Relaxed structures: TaO2At

In TaO2At, every Ta atom was replaced by V, Nb or Sb. Each began in the structure of TaO2At, and the atoms and the lattice relaxed within its symmetry.

TaO2At (Cmcm), relaxed in r2SCAN+D3(BJ):
{"group": "Cmcm", "cell": {"a": 3.85, "b": 21.581, "c": 3.815}, "sites": [["At", "4c", 0, 0.1735, 0.25], ["O", "4c", 0, 0.0311, 0.25], ["O", "4c", 0, 0.4296, 0.25], ["Ta", "4c", 0, 0.0637, 0.75]]}

VO2At (Cmcm), spin-polarized, relaxed in r2SCAN+D3(BJ):
{"group": "Cmcm", "cell": {"a": 3.181, "b": 26.416, "c": 3.825}, "sites": [["At", "4c", 0, 0.1783, 0.75], ["O", "4c", 0, 0.0272, 0.75], ["O", "4c", 0, 0.4283, 0.75], ["V", "4c", 0, 0.0424, 0.25]]}

NbO2At (Cmcm), relaxed in r2SCAN+D3(BJ):
{"group": "Cmcm", "cell": {"a": 3.841, "b": 21.604, "c": 3.825}, "sites": [["At", "4c", 0, 0.1741, 0.25], ["Nb", "4c", 0, 0.0635, 0.75], ["O", "4c", 0, 0.0314, 0.25], ["O", "4c", 0, 0.4286, 0.25]]}

VO2At (Cmcm), held on the lattice of TaO2At, relaxed in rVV10:
{"group": "Cmcm", "cell": {"a": 3.891, "b": 21.634, "c": 3.87}, "sites": [["At", "4c", 0, 0.1695, 0.75], ["O", "4c", 0, 0.0308, 0.75], ["O", "4c", 0, 0.4361, 0.75], ["V", "4c", 0, 0.0553, 0.25]]}

VO2At (Cmcm), held on the lattice of TaO2At, relaxed in r2SCAN+D3(BJ):
{"group": "Cmcm", "cell": {"a": 3.85, "b": 21.583, "c": 3.816}, "sites": [["At", "4c", 0, 0.1657, 0.25], ["O", "4c", 0, 0.0299, 0.25], ["O", "4c", 0, 0.4373, 0.25], ["V", "4c", 0, 0.055, 0.75]]}
